Relaxed structures from a DFT study of gaseous Mo(NtBu)2; name: bis(tert-butylimido)molybdenum

They can include metastable forms and fragments. An ion may have rearranged or come apart. Learned potentials proposed many of the starting structures.

The neutral form of Mo(NtBu)2 (8 C, 18 H, 1 Mo and 2 N atoms, triplet), relaxed in ωB97X-D3(BJ):
29
pbc="F F F"
Mo -0.64 -2.107 0.602
C 0.297 -0.434 -2.717
C 1.228 -1.104 -1.696
C 2.149 -2.113 -2.398
C 2.062 -0.049 -0.958
N 0.424 -1.83 -0.737
H -0.309 -1.192 -3.237
H 0.878 0.127 -3.467
H -0.388 0.262 -2.209
H 2.776 -1.608 -3.151
H 1.553 -2.889 -2.904
H 2.807 -2.605 -1.666
H 2.696 -0.527 -0.195
H 1.403 0.673 -0.453
H 2.709 0.5 -1.661
C -0.072 1.17 2.506
C -1.355 0.687 1.815
C -2.55 0.794 2.774
C -1.62 1.505 0.544
N -1.196 -0.706 1.458
H 0.122 0.575 3.411
H 0.79 1.06 1.831
H -0.16 2.231 2.795
H -2.704 1.839 3.086
H -2.375 0.183 3.673
H -3.468 0.434 2.285
H -0.766 1.428 -0.145
H -1.777 2.568 0.789
H -2.515 1.128 0.025

The cation of Mo(NtBu)2 (8 C, 18 H, 1 Mo and 2 N atoms, charge +1, doublet), relaxed in ωB97X-D3(BJ):
29
pbc="F F F"
Mo -2.228 0.14 -0.749
C 0.325 -1.724 1.286
C -0.361 -2.239 0.016
C -1.068 -3.577 0.279
C 0.622 -2.356 -1.156
N -1.394 -1.291 -0.382
H 1.061 -2.466 1.629
H 0.853 -0.78 1.098
H -0.407 -1.568 2.093
H -1.795 -3.482 1.099
H -1.591 -3.928 -0.623
H -0.323 -4.335 0.564
H 1.409 -3.08 -0.898
H 1.098 -1.389 -1.374
H 0.112 -2.713 -2.063
C 0.075 2.293 1.385
C -0.026 2.264 -0.146
C -0.286 3.669 -0.708
C 1.217 1.639 -0.788
N -1.189 1.455 -0.486
H 0.934 2.913 1.679
H 0.218 1.283 1.794
H -0.832 2.731 1.829
H -0.391 3.641 -1.803
H 0.561 4.326 -0.459
H -1.199 4.103 -0.274
H 1.097 1.556 -1.879
H 1.418 0.641 -0.376
H 2.091 2.275 -0.586

The anion of Mo(NtBu)2 (8 C, 18 H, 1 Mo and 2 N atoms, charge -1, quartet), relaxed in ωB97X-D3(BJ):
29
pbc="F F F"
Mo -0.408 -1.571 0.44
C 1.275 -2.074 -3.301
C 1.526 -1.185 -2.068
C 3.003 -1.31 -1.646
C 1.226 0.282 -2.431
N 0.684 -1.609 -0.991
H 1.477 -3.127 -3.047
H 1.912 -1.784 -4.156
H 0.218 -1.998 -3.603
H 3.691 -1.002 -2.456
H 3.223 -2.353 -1.368
H 3.19 -0.68 -0.762
H 1.396 0.923 -1.551
H 0.167 0.383 -2.717
H 1.858 0.642 -3.265
C -0.459 1.411 2.986
C -1.623 0.818 2.169
C -2.814 0.545 3.109
C -2.052 1.832 1.09
N -1.206 -0.405 1.554
H -0.132 0.685 3.747
H 0.396 1.609 2.321
H -0.746 2.353 3.491
H -3.167 1.467 3.608
H -2.519 -0.187 3.879
H -3.648 0.11 2.535
H -1.207 2.027 0.411
H -2.387 2.789 1.531
H -2.874 1.408 0.49
